Relaxed structures: Hg0.4375Cd0.5625Te/CdTe on CdTe(110)

Each layer is strained to the substrate's lattice, and an alloy is one quasirandom cell.

Bulk Hg0.4375Cd0.5625Te, strained in its (110) plane (9 Cd, 7 Hg and 16 Te atoms), relaxed in r2SCAN+rVV10:
32
Lattice="9.232 0 0 0 13.056 0 0 0 9.2353" pbc="T T T"
Hg 0 0 1.154
Hg 4.617 -0.001 1.154
Te 2.312 4.895 1.151
Te 6.918 4.89 1.154
Cd 4.616 6.528 1.154
Hg 9.231 6.526 1.153
Te 2.308 11.424 1.155
Te 6.924 11.419 1.153
Te 4.62 1.631 3.467
Te 9.229 1.632 3.467
Hg 2.309 3.264 3.465
Cd 6.924 3.265 3.463
Te 0.001 8.156 3.465
Te 4.615 8.152 3.463
Hg 2.308 9.792 3.464
Hg 6.924 9.79 3.465
Cd -0.001 0.001 5.772
Cd 4.617 0 5.772
Te 2.308 4.902 5.778
Te 6.924 4.896 5.771
Cd -0.001 6.527 5.773
Cd 4.617 6.528 5.774
Te 2.308 11.432 5.771
Te 6.925 11.428 5.776
Te 0 1.637 8.076
Te 4.616 1.636 8.076
Cd 2.307 3.264 8.081
Cd 6.924 3.264 8.08
Te 4.62 8.157 8.082
Te 9.228 8.161 8.077
Hg 2.309 9.794 8.08
Cd 6.923 9.792 8.08

A superlattice of the two layers (50 Cd, 14 Hg and 64 Te atoms), relaxed in r2SCAN:
128
Lattice="9.232 0 0 0 13.056 0 0 0 36.9346" pbc="T T T"
Te 2.313 4.893 1.15
Hg 0 0 1.151
Te 6.917 4.89 1.153
Hg -0.001 6.524 1.152
Cd 4.616 6.528 1.152
Te 2.308 11.421 1.151
Te 6.924 11.417 1.153
Hg 4.617 13.054 1.151
Te 4.622 1.629 3.465
Te 9.228 1.631 3.466
Hg 2.309 3.262 3.464
Cd 6.925 3.265 3.462
Te 4.615 8.15 3.463
Te 0.001 8.153 3.466
Hg 2.308 9.79 3.463
Hg 6.924 9.787 3.465
Cd -0.001 -0.001 5.771
Te 2.308 4.901 5.779
Te 6.924 4.895 5.771
Cd -0.001 6.525 5.773
Cd 4.617 6.527 5.774
Te 2.308 11.431 5.77
Te 6.925 11.427 5.777
Cd 4.617 13.054 5.772
Te 0 1.636 8.075
Te 4.616 1.636 8.075
Cd 2.307 3.262 8.082
Cd 6.924 3.263 8.08
Te 4.621 8.155 8.082
Te 9.228 8.159 8.077
Hg 2.308 9.793 8.08
Cd 6.923 9.791 8.08
Hg 0 0 10.39
Te 2.313 4.893 10.388
Te 6.916 4.888 10.39
Cd 4.616 6.528 10.39
Hg 9.231 6.523 10.389
Te 2.308 11.423 10.392
Te 6.924 11.418 10.389
Hg 4.617 13.054 10.39
Te 4.621 1.63 12.704
Te 9.228 1.632 12.704
Hg 2.309 3.263 12.703
Cd 6.925 3.265 12.7
Te 0.001 8.153 12.702
Te 4.615 8.15 12.7
Hg 2.308 9.79 12.701
Hg 6.924 9.788 12.702
Cd -0.001 0 15.01
Cd 4.617 -0.001 15.011
Te 2.308 4.902 15.017
Te 6.924 4.895 15.009
Cd -0.001 6.526 15.01
Cd 4.617 6.528 15.011
Te 2.308 11.432 15.009
Te 6.924 11.428 15.014
Te 0 1.634 17.317
Te 4.616 1.634 17.318
Cd 2.308 3.264 17.32
Cd 6.924 3.264 17.318
Te 4.622 8.157 17.318
Te 9.227 8.158 17.317
Hg 2.308 9.794 17.318
Cd 6.923 9.794 17.317
Cd 4.617 0.002 19.626
Cd 9.231 0.002 19.627
Te 2.308 4.898 19.627
Te 6.924 4.897 19.625
Cd 0 6.528 19.626
Cd 4.616 6.529 19.627
Te 2.308 11.43 19.632
Te 6.924 11.426 19.625
Te 0 1.634 21.934
Te 4.616 1.634 21.934
Cd 2.308 3.265 21.934
Cd 6.924 3.265 21.933
Te 0 8.162 21.933
Te 4.616 8.161 21.933
Cd 2.308 9.792 21.934
Cd 6.924 9.793 21.933
Cd 0 0.001 24.241
Cd 4.616 0.001 24.241
Te 2.308 4.897 24.241
Te 6.924 4.897 24.241
Cd 0 6.529 24.24
Cd 4.616 6.529 24.241
Te 2.308 11.425 24.241
Te 6.924 11.425 24.241
Te 0 1.633 26.548
Te 4.616 1.633 26.548
Cd 2.308 3.265 26.548
Cd 6.924 3.265 26.548
Te 0 8.161 26.548
Te 4.616 8.161 26.548
Cd 2.308 9.792 26.549
Cd 6.924 9.793 26.548
Cd 0 0.001 28.856
Cd 4.616 0.001 28.856
Te 2.308 4.897 28.856
Te 6.924 4.897 28.856
Cd 0 6.529 28.855
Cd 4.616 6.529 28.856
Te 2.308 11.425 28.856
Te 6.924 11.425 28.856
Te 0 1.633 31.163
Te 4.616 1.633 31.163
Cd 2.308 3.265 31.163
Cd 6.924 3.265 31.163
Te 0 8.162 31.163
Te 4.616 8.161 31.163
Cd 2.308 9.793 31.163
Cd 6.924 9.793 31.163
Cd 0 0 33.47
Cd 4.616 0 33.47
Te 2.308 4.898 33.47
Te 6.924 4.898 33.47
Cd 0 6.529 33.47
Cd 4.616 6.529 33.471
Te 2.308 11.425 33.471
Te 6.924 11.425 33.471
Te 0 1.637 35.772
Te 4.616 1.636 35.773
Cd 2.308 3.264 35.777
Cd 6.924 3.265 35.777
Te 0 8.163 35.775
Te 4.616 8.16 35.78
Cd 2.309 9.791 35.778
Cd 6.923 9.791 35.778
